Relaxed surfaces of Y8AsAl3O19 (P21)

Miller indices refer to the conventional cell with roughly a = 7.4 Å, b = 10.4 Å, c = 11.2 Å, beta = 108.8°. A slab's termination, or an adsorbate's site, needn't be the most stable one. Unless it was free, the lattice is the bulk crystal's, which may come from another functional.

A (001) slab (6 Al, 2 As, 38 O and 16 Y atoms), relaxed in r2SCAN with the first 22 atoms held:
62
Lattice="7.3791 0 0 0 10.4396 0 0 0 25.8269" pbc="T T F"
Y 1.848 6.307 11.171
O 3.919 7.638 11.291
O 3.963 2.41 11.369
O 7.183 7.63 11.449
O 7.226 2.418 11.527
Y 1.918 1.088 11.647
Y 5.54 0.97 12.007
O 0.125 10.177 12.274
O 3.631 10.229 12.322
Al 3.52 8.553 12.743
O 5.594 5.273 12.877
Al 0.296 8.543 12.88
O 1.868 5.085 12.997
O 1.918 7.879 12.951
Y 3.814 3.947 13.116
Y 7.372 3.773 13.393
O 2.047 2.386 13.63
O 5.464 2.492 13.772
O 4.173 8.147 14.294
O 7.197 8.001 14.47
Y 5.554 6.485 14.785
Y 1.861 6.41 14.903
O 0.081 0.001 7.74
O 3.642 10.392 7.656
Y 5.524 1.096 8.046
Y 1.901 1.201 8.134
O 3.976 2.64 8.403
O 7.029 2.618 8.533
O 5.603 7.711 9.063
O 1.829 7.695 9.364
Y 3.725 8.905 9.357
Y 7.377 8.997 9.536
O 5.516 0.005 9.933
O 1.861 2.715 9.903
Al 3.515 3.325 9.931
O 1.919 10.351 9.855
Al 0.208 3.306 10.028
O 0.095 4.985 10.437
O 3.661 4.941 10.574
Y 5.592 6.22 10.714
O 7.357 5.217 15.127
O 3.747 5.202 15.18
As 1.936 1.842 15.341
O 0.166 2.4 15.312
O 3.676 1.391 15.386
Al 5.511 1.863 15.467
O 1.596 0.192 15.716
Y 3.819 9.62 15.84
O 5.835 0.179 15.927
O 2.235 8.086 16.359
Y 0.03 9.174 16.392
O 2.116 2.933 16.711
O 5.402 3.07 16.773
O 5.333 8.05 16.843
Y 0.03 4.053 16.907
Y 3.747 4.465 17.188
O 1.678 5.539 17.258
O 5.755 5.574 17.636
Al 1.961 7.172 17.861
O 0.533 8.074 18.286
As 5.362 7.138 18.367
O 3.588 6.727 18.506

A (20-1) slab (18 Al, 6 As, 114 O and 48 Y atoms), relaxed in r2SCAN:
186
Lattice="10.4396 0 0 0 21.2333 0 0 0 26.9994" pbc="T T F"
O 1.776 18.393 7.635
O 0.321 10.037 7.731
O 2.595 3.926 7.827
O 2.219 7.725 7.782
O 2.805 0.197 7.94
O 2.886 10.567 8.004
O 0.19 14.357 8.018
Y 0.829 16.597 8.143
O 0.207 20.985 8.061
Y 1.32 1.898 8.235
O 10.263 3.747 8.171
Y 1.082 5.433 8.168
As 1.789 9.285 8.23
Y 1.2 12.436 8.153
Al 1.685 20.06 8.176
O 2.979 13.082 9.186
Al 3.327 3.964 9.437
O 2.267 16.047 9.563
O 8.067 19.061 9.585
O 10.292 6.58 9.728
O 7.698 15.893 9.681
Y 9.178 20.971 9.698
Y 3.957 0.184 9.819
O 7.749 1.414 9.789
Y 4.334 11.172 9.831
O 10.393 12.104 9.832
O 6.394 12.151 9.848
Y 9.156 14.319 9.755
O 5.042 19.53 9.775
O 2.864 2.332 9.945
Y 8.973 3.235 9.901
O 4.781 4.791 9.938
Al 8.608 6.708 9.877
O 1.427 9.221 9.884
Y 9.668 9.924 9.943
Al 3.309 14.652 9.929
O 10.13 16.814 9.936
O 2.265 19.723 9.91
O 0.108 1.628 10.041
O 2.266 5.335 10.017
Y 3.947 6.985 10.046
O 8.056 8.306 10.044
O 4.817 9.064 9.966
O 4.773 15.536 9.978
Y 3.849 17.793 9.951
O 7.776 5.271 10.104
Al 8.468 17.451 10.051
O 8.046 10.727 11.319
O 0.064 20.056 11.337
O 5.488 0.608 11.38
Y 6.456 19.5 11.429
O 2.797 10.875 11.514
As 6.962 12.08 11.513
O 7.632 13.695 11.495
Y 6.292 15.735 11.526
Al 7.118 1.297 11.557
O 2.541 7.67 11.625
Y 6.37 8.869 11.555
O 2.674 14.322 11.554
O 10.321 14.366 11.585
O 0.027 3.934 11.706
Y 6.208 4.792 11.655
Y 0.932 5.959 11.737
O 5.33 6.911 11.725
Y 1.115 16.199 11.724
O 5.1 17.584 11.745
O 7.858 17.552 11.704
As 1.71 19.813 11.694
O 2.714 0.023 11.796
Y 1.383 2.051 11.751
O 7.614 3.021 11.786
Al 1.875 9.328 11.778
Y 1.216 12.528 11.778
O 2.385 18.162 11.778
O 0.175 9.826 11.892
O 5.448 11.327 11.945
O 8.083 21.055 11.901
O 3.18 2.544 12.928
O 7.924 8.437 13.238
Al 3.34 14.463 13.203
O 7.699 5.408 13.346
O 2.386 5.473 13.331
Al 8.577 17.288 13.274
Y 9.117 3.462 13.404
Y 9.148 10.386 13.43
O 7.539 12.063 13.362
O 5.032 14.801 13.355
O 10.192 16.639 13.377
O 1.352 19.842 13.424
Y 4.417 0.69 13.47
O 10.428 1.578 13.464
Y 3.816 7.256 13.504
O 5.153 9.063 13.504
O 10.373 12.277 13.495
Y 9.036 14.084 13.495
O 5.208 19.762 13.535
Y 9.637 20.65 13.529
O 6.572 1.497 13.575
O 4.972 4.701 13.622
O 10.252 6.538 13.645
O 2.319 9.276 13.637
Y 3.928 10.954 13.57
Y 3.897 17.878 13.596
Al 3.357 4.052 13.726
O 2.479 15.932 13.653
O 7.606 15.867 13.669
Al 8.56 6.877 13.796
O 2.705 12.903 13.762
O 8.4 18.796 14.071
O 2.863 0.285 15.098
O 0.229 10.013 15.055
O 5.394 11.514 15.108
O 7.934 0.083 15.204
O 7.605 3.178 15.221
Y 6.436 8.811 15.222
Al 7.095 12.012 15.221
O 2.394 18.319 15.213
Y 6.603 19.289 15.248
As 6.929 1.527 15.306
O 2.638 3.788 15.295
O 10.32 3.756 15.254
Y 6.335 5.14 15.275
O 0.111 14.429 15.275
Y 6.152 15.38 15.263
Y 0.988 16.548 15.344
O 5.246 17.406 15.293
O 5.101 6.973 15.415
O 7.893 7.018 15.445
Y 1.15 12.471 15.444
O 7.761 13.67 15.375
Al 1.898 20.043 15.442
Y 1.072 5.605 15.473
O 2.413 7.645 15.505
As 1.742 9.259 15.486
O 8.017 10.465 15.485
Y 1.236 1.84 15.57
O 0.268 20.731 15.619
O 5.284 1.283 15.663
O 2.827 10.613 15.68
Al 3.248 3.888 16.948
O 2.556 16.069 16.895
Y 9.069 3.547 17.048
O 9.993 5.804 17.021
O 10.037 12.276 17.033
O 2.836 13.033 16.956
Y 9.167 14.355 16.953
O 7.486 16.005 16.982
O 5.327 19.712 16.958
O 7.485 1.616 17.089
O 4.911 4.526 17.063
Al 8.529 6.688 17.07
Y 4.449 11.415 17.057
O 6.647 12.119 17.115
Al 3.388 14.632 17.123
O 10 16.549 17.062
Y 3.753 18.105 17.099
O 8.084 19.008 17.054
O 10.262 1.81 17.224
Y 3.936 7.021 17.244
O 1.174 9.189 17.152
O 5.173 9.236 17.167
Y 9.554 10.168 17.168
O 2.53 19.926 17.21
Y 9.177 21.156 17.181
Y 3.959 0.369 17.301
O 2.478 5.447 17.319
O 5.073 14.76 17.271
O 2.847 2.279 17.415
O 7.487 5.293 17.437
Al 8.546 17.376 17.562
O 8.199 8.257 17.814
Al 6.904 1.28 18.823
Y 6.42 8.904 18.847
As 7.009 12.054 18.769
Y 6.302 15.907 18.831
O 5.043 17.593 18.828
Y 6.54 19.441 18.765
O 5.427 0.355 18.939
Y 6.049 4.743 18.856
O 5.409 6.982 18.982
O 8.106 10.773 18.996
O 8.025 21.143 19.059
O 7.439 13.615 19.218
O 7.814 17.413 19.172
O 5.541 11.303 19.268
O 6.996 2.947 19.365

A (001) slab (6 Al, 2 As, 38 O and 16 Y atoms), relaxed in r2SCAN with the first 25 atoms held:
62
Lattice="7.3791 0 0 0 10.4396 0 0 0 27.4546" pbc="T T F"
O 7.226 2.418 11.527
Y 1.918 1.088 11.647
Y 5.54 0.97 12.007
O 0.125 10.177 12.274
O 3.631 10.229 12.322
Al 3.52 8.553 12.743
O 5.594 5.273 12.877
Al 0.296 8.543 12.88
O 1.868 5.085 12.997
O 1.918 7.879 12.951
Y 3.814 3.947 13.116
Y 7.372 3.773 13.393
O 2.047 2.386 13.63
O 5.464 2.492 13.772
O 4.173 8.147 14.294
O 7.197 8.001 14.47
Y 5.554 6.485 14.785
Y 1.861 6.41 14.903
O 7.373 5.202 15.129
O 3.765 5.128 15.168
O 3.684 1.291 15.284
As 1.938 1.74 15.257
O 0.175 2.33 15.262
Al 5.489 1.806 15.423
O 1.598 0.091 15.584
O 3.685 10.397 7.705
O 0.063 10.405 7.8
Y 5.564 1.255 7.948
Y 1.883 1.146 8.153
O 3.952 2.668 8.385
O 7.099 2.662 8.489
O 5.635 7.797 9.132
Y 3.943 9.15 9.443
Y 7.219 9.226 9.62
O 5.527 0.13 9.927
Al 3.513 3.298 9.924
O 1.922 10.147 9.885
O 1.875 2.625 9.956
Al 0.233 3.292 10.004
O 0.154 5.004 10.384
O 3.621 4.958 10.509
Y 5.601 6.231 10.69
Y 1.847 6.246 11.244
O 3.836 7.626 11.259
O 3.977 2.424 11.401
O 7.267 7.602 11.405
O 5.834 0.135 15.933
Y 3.834 9.574 15.897
O 2.29 8.011 16.322
Y 0.053 9.134 16.464
O 2.136 2.823 16.643
O 5.399 3.026 16.71
Y 0.043 3.973 16.893
O 5.347 7.96 16.871
Y 3.732 4.383 17.184
O 1.658 5.466 17.189
O 5.79 5.488 17.726
Al 1.944 7.096 17.827
O 0.585 8.048 18.228
O 3.565 6.537 18.387
As 5.256 7.021 18.356
O 5.618 7.658 19.785

A (011) slab (12 Al, 4 As, 76 O and 32 Y atoms), relaxed in r2SCAN with the first 55 atoms held:
124
Lattice="7.3791 0 0 3.6129 14.8893 0 0 0 30.1" pbc="T T F"
O 3.765 4.45 12.048
O 9.278 11.892 11.99
O 7.373 4.53 12.073
O 5.552 11.939 12.208
Y 7.513 2.31 12.483
O 9.297 7.96 12.455
Y 5.554 5.674 12.747
Y 1.861 5.538 12.777
Al 3.52 8.581 12.79
Al 7.675 8.476 12.879
O 0.336 0.098 13.036
Y 3.763 2.344 13.029
O 3.359 0.075 13.264
O 7.197 6.962 13.607
O 4.173 7.19 13.588
O 7.504 10.053 13.619
O 3.631 10.055 13.689
O 1.734 3.106 13.776
O 9.228 13.819 14.015
O 5.935 2.666 14.059
Y 9.297 11.447 14.142
Y 5.54 11.109 14.311
Al 3.471 14.234 14.538
Al 7.625 14.143 14.641
O 3.963 12.573 14.89
O 7.226 12.466 15.006
O 3.848 3.293 15.125
O 5.385 5.294 15.13
O 2.091 5.514 15.094
Al 2.043 3.753 15.395
As 5.594 3.589 15.464
Y 7.398 6.372 15.81
O 7.357 4.005 15.881
Y 3.769 6.917 15.852
O 0.028 0.058 16.127
O 3.902 0.128 16.13
O 8.977 7.942 16.192
O 9.426 10.944 16.458
O 5.799 7.651 16.627
O 5.464 10.917 16.634
O 3.684 8.997 16.836
O 2.068 3.058 17.041
O 5.485 2.882 17.066
As 9.317 9.331 17.139
Y 1.992 0.732 17.194
Y 3.814 12.404 17.211
Al 5.489 9.259 17.302
Y 7.372 12.086 17.281
Y 5.615 0.558 17.53
O 7.554 9.741 17.562
O 3.768 5.901 17.942
O 9.247 13.288 17.939
O 7.538 5.925 18.022
O 5.594 13.505 17.989
Y 7.54 3.685 18.221
O 3.165 10.91 7.18
O 7.567 10.84 7.303
O 5.706 13.126 7.766
As 9.125 11.268 7.92
Al 6.099 11.501 8.009
O 9.022 12.974 8.028
Y 3.674 14.077 8.424
Y 7.391 14.602 8.593
O 1.635 0.673 8.781
O 5.847 0.566 8.865
O 7.452 7.148 8.936
O 3.692 7.195 8.948
O 2.011 3.725 9.094
O 5.524 3.808 9.289
O 3.704 1.781 9.386
O 9.127 10.606 9.52
O 5.654 10.733 9.471
As 1.931 2.134 9.705
Y 5.592 8.097 9.667
Al 5.591 2.113 9.773
Y 7.363 5.006 9.825
Y 3.796 5.124 9.789
Y 9.237 7.934 9.91
O 7.545 2.375 10.148
O 3.734 13.465 10.477
O 7.4 13.589 10.533
O 1.88 5.943 10.647
O 5.576 6.22 10.702
Y 3.799 11.187 10.978
O 3.98 9.039 11.14
Y 7.355 11.099 11.149
O 7.154 8.928 11.22
O 2.161 1.643 11.395
O 5.453 1.556 11.543
Y 5.587 14.204 11.728
Y 9.274 14.216 11.688
Y 3.709 3.597 18.496
O 3.564 1.312 18.648
O 0.361 1.411 18.623
O 9.512 8.859 18.836
Y 5.656 6.681 18.854
O 5.446 8.851 19.042
Y 1.961 6.623 19.194
O 3.742 11.618 19.258
O 7.415 11.776 19.395
O 5.649 4.358 19.626
O 1.923 4.353 19.651
O 5.658 1.23 20.114
Y 7.391 9.788 20.15
Y 9.283 12.673 20.214
Y 5.583 12.755 20.23
Al 3.965 0.842 20.32
Al 7.358 0.874 20.293
Y 3.786 9.766 20.398
O 7.552 7.271 20.555
O 3.517 7.221 20.748
O 3.783 14.085 20.661
O 7.361 14.096 20.785
O 9.249 10.637 21.104
O 3.603 2.292 21.25
O 5.614 10.693 21.153
O 7.697 2.19 21.421
Y 5.672 3.253 21.475
Y 1.935 3.625 21.697
Al 7.032 6.423 21.945
Al 4.193 6.364 22.053
O 7.45 4.811 22.249
O 3.845 4.736 22.345
O 5.626 7.031 22.665

A (012) slab (18 Al, 6 As, 114 O and 48 Y atoms), relaxed in r2SCAN with the first 83 atoms held:
186
Lattice="7.3791 0 0 3.6129 23.4232 0 0 0 29.9051" pbc="T T F"
O 3.631 15.603 11.887
Y 9.297 17.067 11.874
O 3.765 9.767 12.112
O 7.373 9.851 12.11
Y 5.54 16.8 12.141
O 3.963 18.372 12.225
O 2.147 6.903 12.382
Y 5.554 11.15 12.385
O 7.226 18.307 12.37
O 3.768 3.71 12.508
Y 1.861 11.03 12.457
O 5.485 0.569 12.636
O 2.068 0.728 12.557
O 7.538 3.758 12.576
O 5.442 6.935 12.603
O 3.641 21.016 12.644
O 7.515 21.084 12.624
O 4.173 12.854 12.701
O 7.197 12.644 12.792
Y 7.513 7.877 13.204
Y 5.671 4.733 13.325
Y 5.605 21.994 13.441
Y 7.54 1.698 13.476
Y 1.979 4.746 13.464
Y 3.763 8.082 13.712
Y 3.718 1.727 13.801
Y 9.228 21.936 13.815
O 1.734 9.042 14.178
O 9.426 17.326 14.229
O 5.665 2.688 14.423
O 7.715 5.955 14.432
O 5.464 17.356 14.405
Y 3.814 18.95 14.479
O 3.919 23.067 14.525
O 1.939 2.801 14.615
O 5.935 8.715 14.586
Y 7.372 18.67 14.647
O 3.359 6.005 14.655
O 2.091 11.744 14.661
O 7.183 22.989 14.663
O 5.385 11.546 14.766
Y 3.769 13.316 14.935
O 8.977 14.395 14.931
O 9.247 20.019 14.888
O 5.594 20.24 14.867
Y 7.398 12.785 15.068
O 3.684 15.6 15.207
O 3.848 9.647 15.397
O 5.799 14.258 15.436
As 9.317 16.012 15.387
Al 2.043 10.17 15.506
As 5.594 10.036 15.624
Al 5.489 15.996 15.565
O 5.615 5.158 15.731
O 7.554 16.536 15.658
O 7.357 10.564 15.887
Al 7.237 5.717 16.095
O 9.297 22.53 16.114
Al 4.012 5.664 16.222
Al 10.899 23.225 16.234
Al 7.675 23.154 16.352
O 3.891 1.461 16.552
O 7.397 1.486 16.619
Y 5.684 2.95 16.605
O 3.765 19.073 16.843
O 7.373 19.157 16.842
Y 1.927 2.682 16.873
O 7.729 4.255 16.956
O 3.613 4.19 17.101
O 9.526 16.208 17.113
Y 5.554 20.456 17.117
O 3.768 13.016 17.239
Y 9.24 20.336 17.188
O 2.068 10.034 17.289
O 7.538 13.064 17.308
O 5.442 16.24 17.334
O 7.407 6.899 17.375
O 3.902 6.967 17.356
O 5.485 9.875 17.368
O 4.173 22.16 17.433
O 7.197 21.95 17.523
Y 7.513 17.182 17.936
Y 5.671 14.039 18.056
O 5.664 21.038 7.718
O 5.596 14.756 7.828
O 3.721 17.862 7.858
O 7.464 17.859 7.898
O 9.135 20.961 8.046
O 9.255 14.642 8.095
O 3.695 11.405 8.297
O 7.471 11.36 8.333
Y 5.605 18.861 8.523
Y 3.804 21.811 8.582
Y 5.592 12.615 8.668
Y 3.78 15.79 8.72
Y 9.29 18.809 8.654
Y 7.384 15.779 8.753
Y 9.269 12.574 8.994
Y 7.3 21.951 8.989
O 2.026 8.134 9.569
O 5.284 22.987 9.64
O 5.505 8.232 9.746
O 3.997 20.015 9.743
Y 3.794 9.693 9.765
O 3.996 13.728 9.825
O 9.268 16.762 9.751
O 9.628 22.924 9.794
Y 7.378 9.56 9.862
O 7.132 13.733 9.941
O 5.59 16.885 9.866
O 6.933 20.068 9.959
O 5.373 2.378 10.109
O 2.11 2.536 10.141
O 1.602 5.132 10.221
Y 3.743 4.027 10.349
O 1.884 10.744 10.309
O 5.589 11.002 10.254
Y 7.437 3.469 10.422
O 3.704 6.345 10.427
O 3.869 0.327 10.575
As 1.935 6.781 10.624
Al 2.073 0.877 10.741
O 5.818 4.991 10.68
As 5.586 0.794 10.831
Al 5.559 6.771 10.776
O 7.529 7.223 10.953
O 9.232 19.284 11.032
O 7.34 1.312 11.18
O 9.291 13.245 11.383
Al 3.483 19.823 11.378
Al 3.52 13.915 11.489
Al 7.619 19.766 11.501
Al 7.667 13.877 11.615
O 7.508 15.555 12.078
Y 7.567 10.921 18.136
Y 9.372 14.036 18.123
Y 1.986 7.757 18.221
Y 3.714 10.97 18.444
Y 3.788 17.472 18.408
Y 5.623 7.771 18.486
O 9.116 18.37 18.838
O 5.791 2.997 19.116
O 1.855 3.093 19.131
O 5.804 18.248 19.168
O 9.688 21.069 19.229
Y 7.556 4.647 19.325
O 7.751 9.008 19.303
O 1.948 12.091 19.348
O 7.586 15.147 19.267
O 3.506 8.942 19.375
O 5.629 12.164 19.381
O 3.549 15.174 19.429
Y 3.785 4.392 19.518
O 5.619 5.873 19.537
Y 3.89 22.681 19.545
O 2.013 5.996 19.589
O 2.353 0.059 19.711
O 5.385 20.808 19.689
O 5.499 0.235 19.816
Y 7.531 21.973 19.771
Al 9.404 19.553 20.138
Al 2.089 1.703 20.198
As 5.601 1.845 20.489
O 3.634 18.818 20.475
O 3.781 2.247 20.624
As 5.435 19.263 20.599
O 0.403 1.289 20.673
O 5.65 8.539 20.736
Al 7.127 14.843 20.887
O 7.984 20.132 20.927
Al 7.328 8.982 21.035
Al 4.129 14.822 20.99
Al 3.977 8.955 21.081
O 5.64 15.488 21.356
O 7.455 4.985 21.474
O 3.826 10.684 21.464
Y 5.662 11.932 21.49
Y 1.941 11.968 21.473
O 3.895 5.031 21.587
O 7.472 10.665 21.594
Y 5.677 6.287 21.695
O 7.595 13.432 21.698
Y 1.983 6.176 21.81
O 3.72 13.39 21.797
O 7.771 7.684 22.053
O 3.55 7.706 22.153
